Relaxed point defects in Ti3C2Sb (P63/mmc)

Each is one defect in a periodic cell, named by the atoms that it adds and removes. Nearby atoms may have rearranged, and its site needn't be the most stable one. Unless it was free, the lattice is the bulk crystal's, which may come from another functional.

One interstitial He atom (C28HeSb14Ti42), relaxed in r2SCAN with the lattice free:
85
Lattice="6.3621 5.5097 0 1.5905 -8.2646 0 0 0 -18.3112" pbc="T T T"
C 1.587 -4.591 -17.075
C 4.762 -4.598 -17.086
C 3.185 -1.824 -17.086
C 6.376 -1.845 -17.086
C 1.593 0.918 -17.076
C 4.778 0.922 -17.075
C 6.367 3.667 -17.075
Ti 3.18 -3.662 -16.068
Ti 6.357 -3.683 -16.068
Ti 4.786 -0.922 -16.068
Ti 1.595 -6.442 -16.033
Ti 1.604 -0.911 -16.033
Ti 3.171 1.841 -16.033
Ti 6.365 1.836 -16.045
Sb 3.155 -5.343 -13.867
Sb 7.825 -2.864 -13.867
Sb 3.343 -0.06 -13.867
Sb 1.583 -2.705 -13.751
Sb 6.414 -0.017 -13.751
Sb 4.735 2.72 -13.751
Sb 4.774 -2.756 -13.738
He 1.593 0.918 -12.574
Ti 3.179 -3.682 -11.457
Ti 6.374 -3.674 -11.457
Ti 4.77 -0.911 -11.457
Ti 6.365 1.836 -11.467
Ti 1.556 -6.408 -11.421
Ti 1.594 -0.962 -11.421
Ti 3.221 1.858 -11.421
C 1.587 -4.596 -10.421
C 4.779 -4.591 -10.424
C 3.183 -1.842 -10.424
C 6.361 -1.834 -10.424
C 1.593 0.918 -10.384
C 4.774 0.925 -10.421
C 6.371 3.669 -10.421
Ti 4.774 -2.756 -9.153
Ti 3.184 -5.514 -9.14
Ti 1.593 -2.769 -9.14
Ti 0.006 0.001 -9.14
Ti 3.181 0.001 -9.14
Ti 6.353 0.007 -9.14
Ti 4.786 2.76 -9.14
C 1.592 -6.429 -7.867
C 3.184 -3.674 -7.872
C 6.364 -3.673 -7.872
C 1.594 -0.92 -7.867
C 4.774 -0.92 -7.872
C 3.184 1.837 -7.867
C 6.365 1.836 -7.872
Ti 1.592 -4.593 -6.838
Ti 4.775 -4.59 -6.841
Ti 3.185 -1.838 -6.841
Ti 6.363 -1.838 -6.841
Ti 1.593 0.918 -6.836
Ti 4.774 0.919 -6.838
Ti 6.366 3.672 -6.838
Sb 3.183 -5.51 -4.593
Sb 1.594 -2.756 -4.594
Sb 4.774 -2.756 -4.594
Sb 0.003 -0.002 -4.593
Sb 3.185 0 -4.593
Sb 6.364 -0.001 -4.594
Sb 4.774 2.755 -4.594
Ti 1.594 -4.593 -2.348
Ti 4.772 -4.593 -2.348
Ti 3.184 -1.835 -2.348
Ti 6.367 -1.838 -2.348
Ti 1.593 0.918 -2.348
Ti 4.774 0.917 -2.348
Ti 6.365 3.673 -2.348
C 1.594 -6.429 -1.313
C 3.183 -3.674 -1.316
C 6.365 -3.675 -1.316
C 1.593 -0.918 -1.313
C 4.775 -0.918 -1.316
C 3.183 1.836 -1.313
C 6.365 1.836 -1.317
Ti 4.774 -2.756 -0.051
Ti 3.18 -5.514 -0.042
Ti 1.591 -2.752 -0.044
Ti 0.007 -0.003 -0.042
Ti 3.183 0.004 -0.042
Ti 6.369 -0.001 -0.044
Ti 4.772 2.75 -0.044
